Relaxed structures from a DFT study of Ru(cyclo[C(CHCH3)CHCHCHCH]) adsorbed on Ru/Si-terminated CsCl-type RuSi(110)

They can include metastable forms and reference structures, such as a clean host or a free molecule. Learned potentials proposed many of the starting structures, and made any amorphous part.

A slab (C7H8Ru33Si32), relaxed in rev-vdW-DF2 with the first 32 atoms held:
80
Lattice="10.1525 0 0 -3.3842 9.5719 0 0 0 22.5" pbc="T T F"
Ru 0.846 1.196 6
Si 3.384 1.196 6
Ru 5.922 1.196 6
Si 8.46 1.196 6
Si 0 3.59 6
Ru 2.538 3.59 6
Si 5.076 3.59 6
Ru 7.614 3.59 6
Ru -0.846 5.982 6
Si 1.692 5.982 6
Ru 4.23 5.982 6
Si 6.768 5.982 6
Si -1.692 8.375 6
Ru 0.846 8.375 6
Si 3.384 8.375 6
Ru 5.922 8.375 6
Si 0 0 8.072
Ru 2.538 0 8.072
Si 5.076 0 8.072
Ru 7.614 0 8.072
Ru -0.846 2.393 8.072
Si 1.692 2.393 8.072
Ru 4.23 2.393 8.072
Si 6.768 2.393 8.072
Si -1.692 4.786 8.072
Ru 0.846 4.786 8.072
Si 3.384 4.786 8.072
Ru 5.922 4.786 8.072
Ru -2.538 7.179 8.072
Si 0 7.179 8.072
Ru 2.538 7.179 8.072
Si 5.076 7.179 8.072
Ru 0.842 1.204 10.074
Ru 5.963 1.208 10.089
Ru 2.546 3.585 10.106
Ru 7.593 3.634 10.112
Ru -0.834 5.985 10.088
Ru 4.266 5.963 10.109
Ru 0.852 8.395 10.104
Ru 5.918 8.377 10.097
Si 3.384 1.185 10.189
Si 8.467 1.187 10.184
Si 0.003 3.586 10.177
Si 5.057 3.58 10.216
Si 1.687 5.973 10.184
Si 6.769 5.992 10.2
Si -1.697 8.367 10.158
Si 3.365 8.368 10.181
Ru 4.213 2.342 12.134
Ru 9.305 2.39 12.111
Ru 0.826 4.771 12.135
Ru -2.523 7.183 12.114
Ru 2.53 7.154 12.118
Ru -0.93 9.542 12.119
Si 6.82 2.593 12.2
Si 3.347 4.743 12.222
Si -1.692 4.795 12.243
Si 5.082 7.234 12.244
Ru 4.188 9.55 12.188
Si 1.695 2.378 12.251
Ru 5.876 4.803 12.264
Si -0.007 7.159 12.312
Si 6.68 9.542 12.274
Si 1.469 9.395 12.428
Ru 6.28 1.109 13.935
C 5.959 4.506 14.527
H 4.977 4.962 14.731
H 3.721 2.584 14.816
H 7.003 6.378 14.923
C 5.899 3.113 15.037
H 8.062 4.965 14.988
C 4.719 2.288 15.135
C 7.047 5.322 15.225
C 6.97 2.357 15.649
H 8.001 2.691 15.74
C 5.054 1.06 15.782
H 4.365 0.25 16.009
C 6.456 1.105 16.11
H 6.93 5.271 16.326
H 7.018 0.333 16.63

A slab (C7H8Ru33Si32), relaxed in rev-vdW-DF2 with the first 32 atoms held:
80
Lattice="10.1525 0 0 -3.3842 9.5719 0 0 0 22.5" pbc="T T F"
Ru 0.846 1.196 6
Si 3.384 1.196 6
Ru 5.922 1.196 6
Si 8.46 1.196 6
Si 0 3.59 6
Ru 2.538 3.59 6
Si 5.076 3.59 6
Ru 7.614 3.59 6
Ru -0.846 5.982 6
Si 1.692 5.982 6
Ru 4.23 5.982 6
Si 6.768 5.982 6
Si -1.692 8.375 6
Ru 0.846 8.375 6
Si 3.384 8.375 6
Ru 5.922 8.375 6
Si 0 0 8.072
Ru 2.538 0 8.072
Si 5.076 0 8.072
Ru 7.614 0 8.072
Ru -0.846 2.393 8.072
Si 1.692 2.393 8.072
Ru 4.23 2.393 8.072
Si 6.768 2.393 8.072
Si -1.692 4.786 8.072
Ru 0.846 4.786 8.072
Si 3.384 4.786 8.072
Ru 5.922 4.786 8.072
Ru -2.538 7.179 8.072
Si 0 7.179 8.072
Ru 2.538 7.179 8.072
Si 5.076 7.179 8.072
Ru 0.848 1.207 10.083
Ru 5.898 1.208 10.143
Ru 2.575 3.562 10.13
Ru 7.607 3.585 10.108
Ru -0.844 5.978 10.075
Ru 4.223 5.975 10.078
Ru 0.844 8.378 10.101
Ru 5.924 8.374 10.072
Si 3.397 1.202 10.234
Si 8.479 1.216 10.175
Si -0.006 3.593 10.182
Si 5.081 3.574 10.236
Si 1.686 5.988 10.18
Si 6.775 5.989 10.155
Si -1.697 8.366 10.154
Si 3.378 8.353 10.168
Ru 7.616 0.005 12.13
Ru -0.831 2.401 12.136
Ru 0.832 4.798 12.112
Ru 5.929 4.873 12.121
Ru -2.537 7.179 12.107
Ru 2.548 7.169 12.125
Ru -0.922 9.535 12.116
Si 1.685 2.401 12.212
Si 3.383 4.79 12.183
Ru 4.184 2.421 12.335
Si 6.824 2.619 12.304
Si -1.677 4.822 12.327
Si -0.023 7.157 12.328
Si 5.092 7.261 12.269
Si 1.509 9.454 12.258
Si 6.703 9.539 12.26
Ru 6.275 0.919 13.935
C 3.591 2.698 14.594
H 2.658 2.128 14.695
H 2.555 4.609 14.775
H 4.308 4.73 15.022
C 4.689 1.94 15.167
C 3.43 4.088 15.193
H 0.493 9.41 15.242
C 4.711 0.515 15.422
H 6.344 3.458 15.422
C 6.004 2.43 15.521
C 5.976 0.162 15.993
C 6.776 1.344 16.05
H 3.277 4.007 16.285
H 2.894 8.737 16.305
H 7.801 1.408 16.408

A slab (C7H8Ru33Si32), relaxed in rev-vdW-DF2 with the first 32 atoms held:
80
Lattice="10.1525 0 0 -3.3842 9.5719 0 0 0 22.5" pbc="T T F"
Ru 0.846 1.196 6
Si 3.384 1.196 6
Ru 5.922 1.196 6
Si 8.46 1.196 6
Si 0 3.59 6
Ru 2.538 3.59 6
Si 5.076 3.59 6
Ru 7.614 3.59 6
Ru -0.846 5.982 6
Si 1.692 5.982 6
Ru 4.23 5.982 6
Si 6.768 5.982 6
Si -1.692 8.375 6
Ru 0.846 8.375 6
Si 3.384 8.375 6
Ru 5.922 8.375 6
Si 0 0 8.072
Ru 2.538 0 8.072
Si 5.076 0 8.072
Ru 7.614 0 8.072
Ru -0.846 2.393 8.072
Si 1.692 2.393 8.072
Ru 4.23 2.393 8.072
Si 6.768 2.393 8.072
Si -1.692 4.786 8.072
Ru 0.846 4.786 8.072
Si 3.384 4.786 8.072
Ru 5.922 4.786 8.072
Ru -2.538 7.179 8.072
Si 0 7.179 8.072
Ru 2.538 7.179 8.072
Si 5.076 7.179 8.072
Ru 0.88 1.18 10.105
Ru 5.937 1.2 10.09
Ru 2.535 3.593 10.097
Ru 7.621 3.613 10.103
Ru -0.803 5.999 10.087
Ru 4.227 5.991 10.075
Ru 0.826 8.425 10.112
Ru 5.933 8.371 10.105
Si 3.384 1.205 10.201
Si 8.455 1.185 10.184
Si -0.022 3.582 10.178
Si 5.07 3.579 10.159
Si 1.7 5.973 10.186
Si 6.766 5.968 10.19
Si -1.714 8.364 10.216
Si 3.386 8.371 10.178
Ru 4.243 2.388 12.118
Ru 9.294 2.368 12.115
Ru 5.833 4.75 12.121
Ru 7.596 7.118 12.134
Ru 2.532 7.176 12.113
Ru 4.216 9.549 12.136
Si 1.698 2.445 12.233
Ru 0.796 4.758 12.186
Si 5.079 7.16 12.25
Si 0.044 7.375 12.186
Si 6.736 9.524 12.229
Ru 2.472 0.013 12.265
Si 5.079 0.013 12.255
Si 6.76 2.368 12.31
Si 3.289 4.752 12.279
Si 8.229 4.598 12.445
Ru -0.499 5.905 13.933
C -0.744 9.29 14.512
H 3.657 0.076 14.732
H 7.121 7.401 14.806
H 0.599 0.378 15.039
H 1.81 1.669 15.04
C -0.841 7.89 15.02
C -2.039 7.095 15.132
C 1.649 0.608 15.278
C 0.213 7.125 15.651
H 1.246 7.453 15.74
C -1.724 5.862 15.781
H 7.727 5.061 16.005
C -0.322 5.883 16.113
H 1.778 0.48 16.37
H 0.224 5.101 16.634

A slab (C7H8Ru33Si32), relaxed in rev-vdW-DF2 with the first 32 atoms held:
80
Lattice="10.1525 0 0 -3.3842 9.5719 0 0 0 22.5" pbc="T T F"
Ru 0.846 1.196 6
Si 3.384 1.196 6
Ru 5.922 1.196 6
Si 8.46 1.196 6
Si 0 3.59 6
Ru 2.538 3.59 6
Si 5.076 3.59 6
Ru 7.614 3.59 6
Ru -0.846 5.982 6
Si 1.692 5.982 6
Ru 4.23 5.982 6
Si 6.768 5.982 6
Si -1.692 8.375 6
Ru 0.846 8.375 6
Si 3.384 8.375 6
Ru 5.922 8.375 6
Si 0 0 8.072
Ru 2.538 0 8.072
Si 5.076 0 8.072
Ru 7.614 0 8.072
Ru -0.846 2.393 8.072
Si 1.692 2.393 8.072
Ru 4.23 2.393 8.072
Si 6.768 2.393 8.072
Si -1.692 4.786 8.072
Ru 0.846 4.786 8.072
Si 3.384 4.786 8.072
Ru 5.922 4.786 8.072
Ru -2.538 7.179 8.072
Si 0 7.179 8.072
Ru 2.538 7.179 8.072
Si 5.076 7.179 8.072
Ru 0.849 1.21 10.106
Ru 5.908 1.194 10.08
Ru 2.493 3.618 10.141
Ru 7.626 3.581 10.096
Ru -0.822 5.942 10.124
Ru 4.248 5.948 10.06
Ru 0.837 8.349 10.097
Si 3.396 8.416 10.143
Ru 5.909 8.391 10.063
Si 3.394 1.183 10.211
Si 8.467 1.214 10.176
Si 0.007 3.607 10.235
Si 5.087 3.583 10.18
Si 1.726 5.999 10.246
Si 6.752 5.964 10.155
Si -1.707 8.419 10.179
Ru 7.625 0.046 12.113
Ru -0.834 2.404 12.144
Ru 4.233 2.405 12.13
Ru 5.95 4.761 12.133
Si -0.264 7.168 12.11
Ru 2.7 7.249 12.102
Ru 7.503 7.181 12.081
Ru 2.538 0.017 12.159
Si 1.703 2.414 12.245
Si 3.426 4.832 12.231
Si 0.009 0.009 12.251
Si 6.754 2.375 12.279
Si 8.448 4.784 12.252
Si 5.067 7.143 12.269
Ru 0.851 4.844 12.358
Si 5.091 0.097 12.549
Ru 0.997 7.775 13.892
C 0.947 4.587 14.642
H -0.138 2.691 14.748
H 1.937 4.134 14.791
H -1.154 4.109 15.067
C -0.148 3.691 15.214
C 0.937 5.946 15.18
H -1.26 6.491 15.292
H 3.128 6.424 15.44
C -0.224 6.783 15.446
C 2.095 6.756 15.511
C 0.217 8.032 15.98
C 1.647 8.013 16.029
H 0.002 3.552 16.302
H -0.423 8.854 16.292
H 2.285 8.814 16.397

A slab (C7H8Ru33Si32), relaxed in rev-vdW-DF2 with the first 32 atoms held:
80
Lattice="10.1525 0 0 -3.3842 9.5719 0 0 0 22.5" pbc="T T F"
Ru 0.846 1.196 6
Si 3.384 1.196 6
Ru 5.922 1.196 6
Si 8.46 1.196 6
Si 0 3.59 6
Ru 2.538 3.59 6
Si 5.076 3.59 6
Ru 7.614 3.59 6
Ru -0.846 5.982 6
Si 1.692 5.982 6
Ru 4.23 5.982 6
Si 6.768 5.982 6
Si -1.692 8.375 6
Ru 0.846 8.375 6
Si 3.384 8.375 6
Ru 5.922 8.375 6
Si 0 0 8.072
Ru 2.538 0 8.072
Si 5.076 0 8.072
Ru 7.614 0 8.072
Ru -0.846 2.393 8.072
Si 1.692 2.393 8.072
Ru 4.23 2.393 8.072
Si 6.768 2.393 8.072
Si -1.692 4.786 8.072
Ru 0.846 4.786 8.072
Si 3.384 4.786 8.072
Ru 5.922 4.786 8.072
Ru -2.538 7.179 8.072
Si 0 7.179 8.072
Ru 2.538 7.179 8.072
Si 5.076 7.179 8.072
Ru 0.844 1.199 10.08
Ru 5.92 1.191 10.089
Ru 2.532 3.593 10.091
Ru 7.611 3.583 10.105
Ru -0.845 5.979 10.094
Ru 4.229 5.983 10.08
Ru 0.843 8.377 10.099
Ru 5.931 8.368 10.084
Si 3.382 1.205 10.193
Si 8.46 1.195 10.19
Si 0.002 3.592 10.187
Si 5.071 3.582 10.194
Si 1.688 5.982 10.178
Si 6.774 5.987 10.174
Si -1.692 8.373 10.178
Si 3.393 8.378 10.193
Ru 7.629 0.002 12.126
Ru -0.817 2.399 12.127
Ru 4.226 2.39 12.137
Ru 0.844 4.796 12.134
Ru 5.925 4.824 12.114
Ru -2.528 7.177 12.128
Ru 2.534 7.155 12.118
Ru -0.881 9.568 12.122
Si 3.382 4.755 12.237
Si 6.732 9.553 12.24
Si 1.73 2.413 12.268
Si 6.834 2.492 12.35
Si -1.676 4.802 12.261
Si -0.009 7.174 12.29
Si 5.076 7.223 12.252
Si 1.618 9.499 12.268
Ru 5.963 1.139 14.092
H 6.034 4.837 14.738
H 4.268 3.156 15.311
H 1.749 8.007 15.323
C 5.327 2.95 15.493
H 4.343 8.68 15.541
H 7.287 3.897 15.573
C 6.218 4.149 15.582
C 2.122 8.995 15.586
C 3.504 9.354 15.697
H 3.628 0.637 15.788
C 4.713 0.575 15.819
C 6.986 1.157 16.041
C 5.623 1.694 16.079
H 7.904 1.715 16.199
H 5.999 4.713 16.508
